Relaxed crystal structures

Ba2ErRuO6 (Fm-3m), relaxed in r2SCAN:
{"group": "Fm-3m", "cell": {"a": 8.312}, "sites": [["Ba", "8c", 0.25, 0.25, 0.25], ["Er", "4a", 0, 0, 0], ["Ru", "4b", 0.5, 0.5, 0.5], ["O", "24e", 0.2644, 0, 0]]}

Sr2ErRuO6 (P21/c), relaxed in r2SCAN:
{"group": "P2_1/n", "cell": {"a": 5.748, "b": 5.773, "c": 8.133, "beta": 90.29}, "sites": [["Sr", "4e", 0.0066, 0.0308, 0.2493], ["Er", "2b", 0.5, 0, 0], ["Ru", "2c", 0, 0.5, 0], ["O", "4e", 0.2676, 0.2968, 0.0356], ["O", "4e", 0.2008, 0.7694, 0.0368], ["O", "4e", 0.9316, 0.4851, 0.2349]]}

Ca2RuO4 (Pbca), relaxed in r2SCAN:
{"group": "Pbca", "cell": {"a": 5.356, "b": 5.729, "c": 11.631}, "sites": [["Ca", "8c", -0.0004, 0.0675, 0.3532], ["Ru", "4a", 0, 0, 0], ["O", "8c", 0.1897, 0.3035, 0.0295], ["O", "8c", 0.9246, 0.9752, 0.1643]]}

GaRuO4 (I41md), relaxed in r2SCAN:
{"group": "I4_1md", "cell": {"a": 6.421, "c": 6.002}, "sites": [["Ru", "4a", 0, 0, 0], ["Ga", "4a", 0, 0, 0.4899], ["O", "8b", 0, 0.3061, 0.9984], ["O", "8b", 0, 0.303, 0.4875]]}

YRuO3 (Pnma), relaxed in r2SCAN:
{"group": "Pnma", "cell": {"a": 5.897, "b": 7.504, "c": 5.168}, "sites": [["Y", "4c", 0.0809, 0.25, 0.9678], ["Ru", "4b", 0, 0, 0.5], ["O", "4c", 0.4403, 0.25, 0.1303], ["O", "8d", 0.3123, 0.0583, 0.6774]]}

RuSbO4 (I41md), relaxed in r2SCAN:
{"group": "I4_1md", "cell": {"a": 6.552, "c": 6.302}, "sites": [["Ru", "4a", 0, 0, 0], ["Sb", "4a", 0, 0, 0.5087], ["O", "8b", 0, 0.3047, 1.002], ["O", "8b", 0, 0.3077, 0.5123]]}

MgRuO4 (I41md), relaxed in r2SCAN:
{"group": "I4_1md", "cell": {"a": 6.51, "c": 6.044}, "sites": [["Ru", "4a", 0, 0, 0], ["Mg", "4a", 0, 0, 0.4858], ["O", "8b", 0, 0.2996, 0.9991], ["O", "8b", 0, 0.3049, 0.4647]]}

FeRuO4 (I41md), relaxed in r2SCAN:
{"group": "I4_1md", "cell": {"a": 6.429, "c": 5.999}, "sites": [["Ru", "4a", 0, 0, 0], ["Fe", "4a", 0, 0, 0.4867], ["O", "8b", 0, 0.302, 1.004], ["O", "8b", 0, 0.2985, 0.4886]]}

Y2Ru2O7 (Fd-3m), relaxed in r2SCAN:
{"group": "Fd-3m", "origin": 2, "cell": {"a": 10.149}, "sites": [["Y", "16d", 0.5, 0.5, 0.5], ["Ru", "16c", 0, 0, 0], ["O", "48f", 0.3362, 0.125, 0.125], ["O", "8b", 0.375, 0.375, 0.375]]}

AlRuO4 (I41md), relaxed in HSE06:
{"group": "I4_1md", "cell": {"a": 6.329, "c": 5.812}, "sites": [["Ru", "4a", 0, 0, 0], ["Al", "4a", 0, 0, 0.4886], ["O", "8b", 0, 0.3078, 0.989], ["O", "8b", 0, 0.303, 0.493]]}

AlRuO4 (I41md), relaxed in r2SCAN:
{"group": "I4_1md", "cell": {"a": 6.341, "c": 5.836}, "sites": [["Ru", "4a", 0, 0, 0], ["Al", "4a", 0, 0, 0.4882], ["O", "8b", 0, 0.308, 0.9887], ["O", "8b", 0, 0.3014, 0.4955]]}

LiRuO3 (R3c), relaxed in HSE06:
{"group": "R3c", "cell": {"a": 5.005, "c": 13.208}, "sites": [["Li", "6a", 0, 0, 0.29], ["Ru", "6a", 0, 0, 0.0065], ["O", "18b", 0.0418, 0.3371, 0.0829]]}

GeRuO4 (I41md), relaxed in HSE06:
{"group": "I4_1md", "cell": {"a": 6.293, "c": 5.981}, "sites": [["Ru", "4a", 0, 0, 0], ["Ge", "4a", 0, 0, 0.4985], ["O", "8b", 0, 0.3078, 0.9924], ["O", "8b", 0, 0.3057, 0.511]]}

CrRuO4 (I41md), relaxed in r2SCAN:
{"group": "I4_1md", "cell": {"a": 6.427, "c": 5.901}, "sites": [["Ru", "4a", 0, 0, 0], ["Cr", "4a", 0, 0, 0.4885], ["O", "8b", 0, 0.3079, 0.9901], ["O", "8b", 0, 0.2982, 0.4892]]}

AlRuO4 (P-421m), relaxed in r2SCAN:
{"group": "P-42_1m", "cell": {"a": 4.487, "c": 5.829}, "sites": [["Ru", "2c", 0, 0.5, 0.132], ["Al", "2c", 0, 0.5, 0.6205], ["O", "4e", 0.3079, 0.8079, 0.1297], ["O", "4e", 0.3018, 0.8018, 0.6213]]}

Ca2Ru2O7 (Fd-3m), relaxed in r2SCAN:
{"group": "Fd-3m", "origin": 2, "cell": {"a": 10.196}, "sites": [["Ca", "16d", 0.5, 0.5, 0.5], ["Ru", "16c", 0, 0, 0], ["O", "48f", 0.3189, 0.125, 0.125], ["O", "8b", 0.375, 0.375, 0.375]]}

AlRuO4 (Pnc2), relaxed in r2SCAN:
{"group": "Pnc2", "cell": {"a": 4.893, "b": 4.332, "c": 5.452}, "sites": [["Ru", "2a", 0, 0, 0.16], ["Al", "2b", 0.5, 0, 0.8647], ["O", "4c", 0.1753, 0.266, 0.3992], ["O", "4c", 0.3362, 0.7305, 0.634]]}

AlRuO4 (C2/m), relaxed in r2SCAN:
{"group": "C2/m", "cell": {"a": 9.075, "b": 5.644, "c": 4.56, "beta": 92.68}, "sites": [["Ru", "4g", 0, 0.7299, 0], ["Al", "4i", 0.239, 0, 0.5089], ["O", "8j", 0.1528, 0.2568, 0.3107], ["O", "4i", 0.3872, 0, 0.2097], ["O", "4i", 0.0931, 0, 0.812]]}
